Relaxed structures: Pnma NdGaO3(110) on P3221 SiO2(10-10)

1 cell of NdGaO3(110) on 2 of SiO2(10-10), with [001] along [0001]; the film is strained by +2.9% and −0.7% in the plane and −0.8% along its normal. The learned potential PET-MAD placed the film on the substrate, for up to three pairs of terminations. DFT then relaxed up to 6 Å on each side of the interface, with the rest of the substrate held and the rest of the film rigid, and the same atoms of each slab alone.

The interface (18 Ga, 18 Nd, 114 O and 30 Si atoms), relaxed in r2SCAN+rVV10:
180
Lattice="0 5.3827 0 -9.748 0 0 0 0 56" pbc="T T F"
O -5.275 4.505 7.109
O -0.401 4.505 7.109
Si -4.905 3.753 8.361
Si -0.031 3.753 8.361
O -5.613 2.419 8.903
O -0.739 2.419 8.903
O -8.673 4.196 9.457
O -3.799 4.196 9.457
O -7.62 1.178 10.047
O -2.746 1.178 10.047
Si -6.153 1.794 10.292
Si -1.279 1.794 10.292
Si -8.588 5.38 10.568
Si -3.714 5.38 10.568
O -5.193 0.599 10.799
O -0.319 0.599 10.799
O -6.186 2.972 11.395
O -1.312 2.972 11.395
O -8.052 4.76 11.952
O -3.178 4.76 11.952
Si -7.129 3.579 12.555
Si -2.255 3.579 12.555
O -8.072 2.396 13.119
O -3.198 2.396 13.119
O -6.204 4.193 13.72
O -1.33 4.193 13.72
O -5.219 1.19 14.288
O -0.345 1.19 14.288
Si -8.616 1.794 14.514
Si -3.742 1.794 14.514
Si -6.179 0 14.814
Si -1.305 0 14.814
O -7.656 0.604 15.04
O -2.782 0.604 15.04
O -8.641 2.984 15.608
O -3.767 2.984 15.608
O -5.636 4.779 16.206
O -0.762 4.779 16.206
Si -9.575 3.588 16.774
Si -4.701 3.588 16.774
O -5.636 2.398 17.343
O -0.762 2.398 17.343
O -8.641 4.193 17.941
O -3.767 4.193 17.941
O -7.656 1.19 18.509
O -2.782 1.19 18.509
Si -6.179 1.794 18.735
Si -1.305 1.794 18.735
Si -8.616 0 19.035
Si -3.742 0 19.035
O -5.219 0.604 19.261
O -0.345 0.604 19.261
O -6.204 2.984 19.829
O -1.33 2.984 19.829
O -8.073 4.779 20.427
O -3.199 4.779 20.427
Si -7.138 3.588 20.995
Si -2.264 3.588 20.995
O -8.073 2.398 21.564
O -3.199 2.398 21.564
O -6.204 4.193 22.162
O -1.33 4.193 22.162
O -5.219 1.19 22.73
O -0.345 1.19 22.73
Si -8.616 1.794 22.956
Si -3.742 1.794 22.956
Si -6.164 5.377 23.257
Si -1.287 5.381 23.255
O -7.646 0.595 23.459
O -2.774 0.592 23.453
O -8.669 2.926 24.098
O -3.819 2.882 24.142
O -5.549 4.785 24.623
O -0.664 4.825 24.626
Si -9.325 3.815 25.267
Si -4.45 3.811 25.29
O -8.14 4.566 26.036
O -3.213 4.58 25.987
O -0.306 3.027 26.444
O -7.309 1.468 26.626
O -2.378 1.628 26.592
O -5.145 3.05 26.554
Si -3.258 0.386 27.08
Si -8.178 0.242 27.25
O -4.899 0.582 27.23
Si -5.941 1.878 27.362
Si -0.988 1.968 27.407
O -9.71 0.704 27.558
O -2.565 5.257 28.475
O -7.442 5.083 28.585
O -6.414 2.535 28.767
O -1.42 2.53 28.86
Nd -4.341 3.89 29.168
O -4.215 1.741 29.32
Ga -7.435 3.824 29.931
Ga -2.556 1.289 29.969
O -8.547 2.54 30.578
Nd -0.749 3.88 30.775
O -5.822 3.773 30.971
O -3.749 0.126 31.128
O -1.068 0.801 31.085
Nd -5.872 1.251 31.115
O -2.855 2.937 31.149
O -8.107 5.155 31.28
Ga -9.052 1.3 32.01
Ga -4.114 4.028 32.234
O -0.282 2.854 32.842
Nd -2.385 1.372 33.089
O -7.354 1.741 33.06
O -4.614 2.415 33.173
O -5.402 5.108 33.285
Nd -7.568 4.085 33.389
O -2.626 4.427 33.427
O -9.696 0.181 33.564
Ga -5.811 1.31 34.329
Ga -0.917 4.021 34.35
O -1.811 2.46 35.111
Nd -4.07 3.927 35.276
O -8.954 3.643 35.364
O -6.968 0.181 35.467
O -4.165 0.98 35.502
O -6.284 2.807 35.482
Nd -9.179 1.285 35.637
O -1.621 5.124 35.824
Ga -2.577 1.31 36.572
Ga -7.452 4.002 36.573
O -3.535 2.88 37.32
Nd -5.72 1.337 37.508
O -0.989 1.639 37.643
O -7.936 2.438 37.673
O -8.621 5.196 37.663
O -5.949 4.36 37.782
Nd -1.083 4.076 37.871
O -3.343 0.161 38.032
Ga -9.095 1.311 38.795
Ga -4.222 4.002 38.796
O -5.102 2.46 39.556
Nd -7.361 3.927 39.72
O -2.496 3.643 39.808
O -0.511 0.181 39.912
O -7.455 0.98 39.946
O -9.574 2.807 39.926
Nd -2.721 1.285 40.082
O -4.911 5.124 40.269
Ga -5.867 1.31 41.016
Ga -0.995 4.002 41.018
O -6.825 2.88 41.764
Nd -9.01 1.337 41.952
O -4.279 1.639 42.088
O -1.478 2.438 42.118
O -2.163 5.196 42.108
O -9.239 4.36 42.227
Nd -4.374 4.076 42.315
O -6.633 0.161 42.476
Ga -2.637 1.311 43.239
Ga -7.512 4.002 43.241
O -8.419 2.452 44.073
Nd -0.884 3.941 44.209
O -3.828 0.182 44.322
O -3.072 2.883 44.335
O -5.863 3.672 44.313
O -1.059 0.955 44.515
Nd -6.009 1.263 44.52
O -8.244 5.135 44.704
Ga -4.255 4.066 45.454
Ga -9.112 1.247 45.581
O -0.254 2.799 46.334
O -4.612 2.502 46.509
Nd -2.486 1.47 46.596
O -7.398 1.58 46.572
O -2.67 4.511 46.577
O -5.468 5.15 46.606
Nd -7.587 3.995 46.793
O -9.726 0.038 47.15
Ga -1.068 4.022 47.53
Ga -5.749 1.502 47.692
O -2.017 2.988 48.638
O -6.318 3.099 48.58
Nd -4.216 4.022 48.689
O -4.359 0.905 48.774

The strained slab of Pnma NdGaO3(110) alone (18 Ga, 18 Nd and 54 O atoms), relaxed in r2SCAN+rVV10:
90
Lattice="0 5.3827 0 -9.748 0 0 0 0 33.6" pbc="T T F"
O -4.009 1.645 6.934
Nd -4.107 3.89 7.051
O -2.024 4.833 7.065
O -6.251 4.958 7.066
Ga -2.577 1.036 7.95
Ga -7.225 3.887 8.125
O -8.406 2.539 8.425
Nd -0.698 3.932 8.791
Nd -5.822 1.038 9.035
O -2.766 2.771 9.049
O -5.612 3.334 9.016
O -3.733 0.031 9.13
O -0.91 0.882 9.09
O -8.016 5.122 9.329
Ga -8.949 1.313 10.026
Ga -4.058 3.857 10.187
O -0.122 2.825 10.865
O -7.256 1.677 11.047
Nd -2.267 1.302 11.082
O -5.337 5.019 11.234
O -4.425 2.354 11.305
O -2.501 4.336 11.338
Nd -7.49 4.005 11.45
O -9.613 0.125 11.571
Ga -5.693 1.228 12.306
Ga -0.828 3.949 12.345
O -1.711 2.374 13.112
Nd -3.97 3.841 13.276
O -8.854 3.558 13.364
O -6.868 0.096 13.468
O -4.065 0.895 13.502
O -6.184 2.721 13.482
Nd -9.079 1.199 13.637
O -1.521 5.038 13.825
Ga -2.477 1.224 14.572
Ga -7.352 3.916 14.574
O -3.435 2.794 15.32
Nd -5.62 1.251 15.508
O -0.889 1.554 15.643
O -7.836 2.353 15.674
O -8.521 5.111 15.664
O -5.849 4.274 15.783
Nd -0.984 3.991 15.871
O -3.243 0.075 16.032
Ga -8.995 1.225 16.795
Ga -4.122 3.917 16.797
O -5.002 2.374 17.556
Nd -7.261 3.841 17.721
O -2.397 3.558 17.809
O -0.411 0.096 17.913
O -7.355 0.895 17.947
O -9.474 2.721 17.927
Nd -2.621 1.199 18.082
O -4.812 5.038 18.27
Ga -5.767 1.224 19.017
Ga -0.895 3.916 19.018
O -6.725 2.794 19.765
Nd -8.91 1.251 19.953
O -4.179 1.554 20.088
O -1.378 2.353 20.119
O -2.063 5.111 20.109
O -9.14 4.274 20.228
Nd -4.274 3.991 20.316
O -6.534 0.075 20.477
Ga -2.538 1.225 21.24
Ga -7.413 3.917 21.241
O -8.319 2.366 22.074
Nd -0.784 3.856 22.21
O -3.728 0.096 22.323
O -2.972 2.798 22.336
O -5.763 3.587 22.313
O -0.96 0.869 22.515
Nd -5.909 1.178 22.52
O -8.144 5.049 22.705
Ga -4.155 3.981 23.455
Ga -9.012 1.161 23.581
O -0.154 2.714 24.335
O -4.512 2.417 24.509
Nd -2.386 1.385 24.597
O -7.298 1.494 24.573
O -2.57 4.425 24.578
O -5.368 5.065 24.606
Nd -7.487 3.909 24.794
O -9.627 5.335 25.15
Ga -0.968 3.936 25.53
Ga -5.649 1.416 25.693
O -1.917 2.903 26.638
O -6.218 3.013 26.581
Nd -4.116 3.937 26.689
O -4.259 0.819 26.774

The interface (18 Ga, 18 Nd, 114 O and 30 Si atoms), relaxed in r2SCAN+rVV10:
180
Lattice="0 5.3827 0 -9.748 0 0 0 0 56" pbc="T T F"
O -8.764 3.945 7.426
O -3.89 3.945 7.426
O -6.995 0.761 7.664
O -2.122 0.761 7.664
Si -8.28 5.165 8.215
Si -3.406 5.165 8.215
Si -5.91 1.584 8.433
Si -1.036 1.584 8.433
O -9.342 1.032 8.521
O -4.468 1.032 8.521
O -6.19 2.802 9.377
O -1.316 2.802 9.377
O -7.778 4.863 9.779
O -2.904 4.863 9.779
Si -7.112 3.586 10.475
Si -2.238 3.586 10.475
O -8.122 2.469 11.05
O -3.248 2.469 11.05
O -6.176 4.16 11.661
O -1.302 4.16 11.661
O -5.216 1.18 12.184
O -0.342 1.18 12.184
Si -8.619 1.802 12.429
Si -3.745 1.802 12.429
Si -6.179 0 12.73
Si -1.305 0 12.73
O -7.656 0.604 12.956
O -2.782 0.604 12.956
O -8.641 2.984 13.524
O -3.767 2.984 13.524
O -5.636 4.779 14.122
O -0.762 4.779 14.122
Si -9.575 3.588 14.69
Si -4.701 3.588 14.69
O -5.636 2.398 15.259
O -0.762 2.398 15.259
O -8.641 4.193 15.857
O -3.767 4.193 15.857
O -7.656 1.19 16.425
O -2.782 1.19 16.425
Si -6.179 1.794 16.651
Si -1.305 1.794 16.651
Si -8.616 0 16.951
Si -3.742 0 16.951
O -5.219 0.604 17.177
O -0.345 0.604 17.177
O -6.204 2.984 17.745
O -1.33 2.984 17.745
O -8.073 4.779 18.343
O -3.199 4.779 18.343
Si -7.138 3.588 18.911
Si -2.264 3.588 18.911
O -8.073 2.398 19.48
O -3.199 2.398 19.48
O -6.204 4.193 20.078
O -1.33 4.193 20.078
O -5.219 1.19 20.646
O -0.345 1.19 20.646
Si -8.616 1.794 20.872
Si -3.742 1.794 20.872
Si -6.179 0 21.172
Si -1.305 0 21.172
O -7.656 0.604 21.398
O -2.782 0.604 21.398
O -8.641 2.984 21.966
O -3.767 2.984 21.966
O -5.687 4.736 22.559
O -0.77 4.763 22.557
Si -4.75 3.547 23.112
Si -9.535 3.631 23.155
O -5.633 2.302 23.673
O -0.628 2.434 23.824
O -3.879 4.177 24.299
O -8.621 4.34 24.283
O -2.49 0.935 24.768
O -7.374 1.027 25.238
Si -1.215 1.825 25.202
Si -6.011 1.867 25.188
Si -3.593 5.325 25.373
Si -8.546 5.34 25.55
O -0.132 0.801 25.847
O -4.849 0.913 25.815
O -6.121 3.252 26.023
O -1.629 3.029 26.18
O -3.243 4.677 26.791
O -8.262 4.455 26.896
Si -6.903 3.692 27.383
Si -2.417 3.317 27.639
O -1.844 1.817 28.28
O -6.122 4.793 28.333
O -6.931 2.395 28.362
O -3.949 2.936 28.378
Nd -3.975 0.602 28.615
O -1.804 4.447 28.735
Ga -0.996 0.682 29.535
Ga -5.607 3.321 29.594
Nd -7.548 0.75 30.198
O -9.563 2 30.203
O -5.334 1.668 30.543
O -2.533 0.962 30.647
O -4.416 4.403 30.614
O -7.171 3.818 30.74
Nd -2.25 3.324 30.798
O -0.114 4.823 30.819
Ga -8.888 3.289 31.588
Ga -4.087 0.567 31.757
O -7.922 1.707 32.371
O -0.832 2.877 32.695
Nd -5.849 3.226 32.678
O -3.678 2.155 32.817
O -2.818 4.837 32.828
O -5.589 0.173 32.94
Nd -0.646 0.519 32.96
O -8.3 4.412 33.161
Ga -7.316 0.576 33.893
Ga -2.444 3.29 33.923
O -6.434 2.147 34.679
Nd -4.176 0.679 34.843
O -9.04 0.963 34.931
O -1.962 1.8 35.05
O -1.278 4.425 35.035
O -4.081 3.626 35.069
Nd -8.815 3.321 35.205
O -6.625 4.865 35.392
Ga -0.793 0.604 36.141
Ga -5.669 3.296 36.139
O -4.711 1.726 36.887
Nd -2.526 3.269 37.075
O -0.31 2.168 37.241
O -7.257 2.967 37.211
O -9.373 4.793 37.231
O -2.297 0.246 37.35
Nd -7.162 0.53 37.438
O -4.903 4.445 37.599
Ga -4.024 0.604 38.364
Ga -8.899 3.295 38.362
O -3.144 2.147 39.123
Nd -0.885 0.679 39.288
O -5.749 0.963 39.376
O -8.42 1.8 39.494
O -0.791 3.626 39.514
O -7.735 4.425 39.48
Nd -5.525 3.321 39.649
O -3.334 4.865 39.837
Ga -7.251 0.604 40.586
Ga -2.379 3.296 40.584
O -1.421 1.726 41.332
Nd -8.984 3.269 41.52
O -6.768 2.168 41.686
O -3.967 2.967 41.655
O -6.083 4.793 41.676
O -8.754 0.246 41.795
Nd -3.872 0.53 41.883
O -1.612 4.445 42.044
Ga -0.733 0.604 42.808
Ga -5.608 3.295 42.807
O -9.575 2.154 43.641
Nd -7.362 0.664 43.777
O -2.383 0.934 43.88
O -5.174 1.723 43.903
O -4.418 4.424 43.89
Nd -2.237 3.343 44.088
O -7.186 3.651 44.082
O -0.002 4.854 44.272
Ga -3.991 0.54 45.022
Ga -8.882 3.359 45.148
O -7.992 1.807 45.902
O -5.576 0.095 46.145
O -3.634 2.103 46.076
O -0.848 3.026 46.14
Nd -5.76 3.136 46.164
O -2.777 4.839 46.173
Nd -0.658 0.611 46.361
O -8.267 4.568 46.718
Ga -7.178 0.584 47.097
Ga -2.496 3.104 47.26
O -1.928 1.507 48.148
O -6.229 1.618 48.206
Nd -4.029 0.584 48.256
O -3.887 3.701 48.341

The interface (18 Ga, 18 Nd, 114 O and 30 Si atoms), relaxed in r2SCAN+rVV10:
180
Lattice="0 5.3827 0 -9.748 0 0 0 0 56" pbc="T T F"
O -8.764 3.945 7.171
O -3.89 3.945 7.171
O -6.995 0.761 7.409
O -2.122 0.761 7.409
Si -8.28 5.165 7.96
Si -3.406 5.165 7.96
Si -5.91 1.584 8.178
Si -1.036 1.584 8.178
O -9.342 1.032 8.267
O -4.468 1.032 8.267
O -6.19 2.802 9.122
O -1.316 2.802 9.122
O -7.778 4.863 9.525
O -2.904 4.863 9.525
Si -7.112 3.586 10.22
Si -2.238 3.586 10.22
O -8.122 2.469 10.795
O -3.248 2.469 10.795
O -6.176 4.16 11.406
O -1.302 4.16 11.406
O -5.216 1.18 11.929
O -0.342 1.18 11.929
Si -8.619 1.802 12.174
Si -3.745 1.802 12.174
Si -6.179 0 12.475
Si -1.305 0 12.475
O -7.656 0.604 12.701
O -2.782 0.604 12.701
O -8.641 2.984 13.269
O -3.767 2.984 13.269
O -5.636 4.779 13.867
O -0.762 4.779 13.867
Si -9.575 3.588 14.436
Si -4.701 3.588 14.436
O -5.636 2.398 15.004
O -0.762 2.398 15.004
O -8.641 4.193 15.602
O -3.767 4.193 15.602
O -7.656 1.19 16.17
O -2.782 1.19 16.17
Si -6.179 1.794 16.396
Si -1.305 1.794 16.396
Si -8.616 0 16.696
Si -3.742 0 16.696
O -5.219 0.604 16.922
O -0.345 0.604 16.922
O -6.204 2.984 17.49
O -1.33 2.984 17.49
O -8.073 4.779 18.088
O -3.199 4.779 18.088
Si -7.138 3.588 18.657
Si -2.264 3.588 18.657
O -8.073 2.398 19.225
O -3.199 2.398 19.225
O -6.204 4.193 19.823
O -1.33 4.193 19.823
O -5.219 1.19 20.391
O -0.345 1.19 20.391
Si -8.616 1.794 20.617
Si -3.742 1.794 20.617
Si -6.179 0 20.917
Si -1.305 0 20.917
O -7.656 0.604 21.143
O -2.782 0.604 21.143
O -8.641 2.984 21.711
O -3.767 2.984 21.711
O -5.603 4.767 22.3
O -0.73 4.802 22.285
Si -4.619 3.641 22.927
Si -9.37 3.812 22.876
O -8.251 4.669 23.647
O -5.457 2.506 23.722
O -0.381 2.895 23.942
O -3.638 4.276 24.029
O -2.116 0.965 24.157
Si -0.989 1.809 24.93
Si -3.107 0.025 25.045
O -6.878 0.91 25.128
Si -8.156 5.364 25.085
Si -5.593 1.869 25.214
O -9.49 0.862 25.423
O -4.324 0.947 25.596
O -2.199 4.761 26.212
O -1.682 2.303 26.282
O -5.867 3.019 26.329
O -8.172 4.267 26.263
Si -7.157 3.421 27.267
Si -2.002 3.535 27.334
O -7.886 2.08 27.826
Nd -0.003 0.481 27.993
O -0.619 3.639 28.18
O -3.192 3.681 28.393
O -2.041 1.014 28.616
O -7.04 4.322 28.595
Ga -3.159 5.235 29.579
Ga -8.015 2.653 29.679
O -9.216 1.232 30.096
Nd -1.662 2.526 30.428
O -6.523 2.167 30.623
O -3.693 1.378 30.693
O -4.431 4.274 30.707
O -1.706 4.824 30.806
Nd -6.539 5.236 30.826
O -8.713 3.891 30.871
Ga -4.864 2.61 31.592
Ga -0.026 5.33 31.697
O -0.929 1.499 32.441
O -8.082 0.366 32.685
Nd -3.165 5.357 32.696
O -5.315 1.098 32.839
O -6.085 3.772 32.809
O -3.293 2.998 32.884
Nd -8.237 2.703 33.008
O -0.587 4.163 33.182
Ga -1.61 2.636 33.914
Ga -6.488 5.321 33.921
O -2.494 1.078 34.685
Nd -4.752 2.545 34.849
O -9.636 2.261 34.937
O -7.65 4.182 35.041
O -6.966 1.425 35.056
O -4.847 4.981 35.075
Nd -0.113 5.285 35.211
O -2.303 3.742 35.398
Ga -8.134 2.62 36.147
Ga -3.259 5.311 36.145
O -4.217 1.498 36.893
Nd -6.402 5.338 37.081
O -1.671 0.257 37.217
O -8.618 1.056 37.247
O -9.303 3.814 37.237
Nd -1.766 2.694 37.444
O -6.631 2.978 37.356
O -4.025 4.162 37.605
Ga -4.904 2.62 38.37
Ga -0.029 5.312 38.368
O -5.784 1.078 39.13
Nd -8.043 2.545 39.294
O -3.179 2.261 39.382
O -0.508 1.425 39.5
O -1.193 4.182 39.486
O -8.137 4.981 39.52
Nd -3.403 5.285 39.655
O -5.593 3.742 39.843
Ga -1.677 2.62 40.592
Ga -6.549 5.311 40.59
O -7.507 1.498 41.338
Nd -9.692 5.338 41.526
O -4.961 0.257 41.661
O -2.16 1.056 41.692
O -2.845 3.814 41.682
O -0.174 2.978 41.801
Nd -5.056 2.694 41.889
O -7.316 4.162 42.05
Ga -8.194 2.62 42.814
Ga -3.32 5.312 42.813
O -9.018 1.045 43.582
Nd -1.654 2.598 43.787
O -3.831 1.438 43.965
O -6.54 2.308 43.956
O -4.441 4.112 43.957
O -1.722 4.997 43.969
Nd -6.582 5.294 44.054
O -8.922 3.763 44.237
Ga -0.05 5.306 44.971
Ga -4.854 2.641 45.257
O -0.829 1.504 45.715
Nd -3.084 0.014 46.122
O -8.168 0.239 46.158
O -5.376 1.029 46.234
Nd -8.254 2.681 46.212
O -3.156 2.975 46.203
O -6.082 3.787 46.246
O -0.766 4.219 46.505
Ga -1.525 2.486 47.199
Ga -6.5 5.33 47.209
O -2.15 0.914 48.043
O -9.589 2.453 48.181
Nd -9.63 0.061 48.379
O -7.379 5.32 48.733

The strained slab of Pnma NdGaO3(110) alone (18 Ga, 18 Nd and 54 O atoms), relaxed in r2SCAN+rVV10:
90
Lattice="0 5.3827 0 -9.748 0 0 0 0 34.56" pbc="T T F"
O -2.362 0.029 7.009
Nd -0.132 5.175 7.353
O -0.178 2.849 7.542
O -7.613 4.335 7.691
Ga -8.222 2.758 8.506
Ga -3.277 5.329 8.505
O -9.067 1.028 9.17
O -3.594 1.505 9.508
O -6.6 2.191 9.46
Nd -1.468 2.574 9.478
O -4.47 4.298 9.465
O -1.625 4.922 9.569
Nd -6.738 5.226 9.616
O -8.899 3.735 10.014
Ga -4.917 2.627 10.431
Ga -9.727 5.328 10.716
O -0.907 1.486 11.422
Nd -3.15 5.381 11.603
O -8.056 0.33 11.688
O -5.267 1.141 11.739
O -6.042 3.787 11.679
O -3.27 3.04 11.754
Nd -8.163 2.666 11.95
O -0.703 4.213 12.126
Ga -6.45 5.325 12.808
Ga -1.604 2.656 12.855
O -2.47 1.087 13.603
Nd -4.729 2.554 13.767
O -9.613 2.271 13.855
O -6.942 1.434 13.973
O -7.627 4.192 13.959
O -4.823 4.99 13.993
Nd -0.089 5.295 14.128
O -2.28 3.751 14.316
Ga -8.111 2.629 15.065
Ga -3.235 5.32 15.063
O -4.193 1.507 15.811
Nd -6.378 5.347 15.999
O -1.647 0.266 16.134
O -8.594 1.066 16.165
O -9.279 3.824 16.155
O -6.608 2.987 16.274
Nd -1.742 2.704 16.362
O -4.002 4.171 16.523
Ga -4.881 2.63 17.287
Ga -0.006 5.321 17.286
O -5.761 1.087 18.047
Nd -8.019 2.554 18.212
O -3.155 2.271 18.3
O -0.485 1.434 18.418
O -1.169 4.192 18.404
O -8.114 4.99 18.438
Nd -3.38 5.295 18.573
O -5.57 3.751 18.761
Ga -1.653 2.629 19.509
Ga -6.526 5.32 19.508
O -7.484 1.507 20.256
Nd -9.669 5.347 20.444
O -4.938 0.266 20.579
O -2.137 1.066 20.61
O -2.822 3.824 20.6
O -0.15 2.987 20.719
Nd -5.033 2.704 20.807
O -7.292 4.171 20.968
Ga -8.171 2.63 21.732
Ga -3.296 5.321 21.731
O -8.995 1.054 22.5
Nd -1.63 2.607 22.704
O -3.807 1.447 22.883
O -6.516 2.317 22.874
O -4.418 4.121 22.875
O -1.698 5.006 22.887
Nd -6.559 5.303 22.972
O -8.899 3.773 23.155
Ga -0.027 5.315 23.889
Ga -4.83 2.651 24.174
O -0.806 1.513 24.632
Nd -3.06 0.023 25.04
O -8.145 0.248 25.076
Nd -8.23 2.69 25.129
O -3.132 2.985 25.121
O -5.352 1.039 25.152
O -6.059 3.796 25.164
O -0.743 4.229 25.422
Ga -1.502 2.495 26.117
Ga -6.477 5.339 26.127
O -2.126 0.923 26.961
O -9.566 2.463 27.098
Nd -9.607 0.071 27.297
O -7.356 5.33 27.651
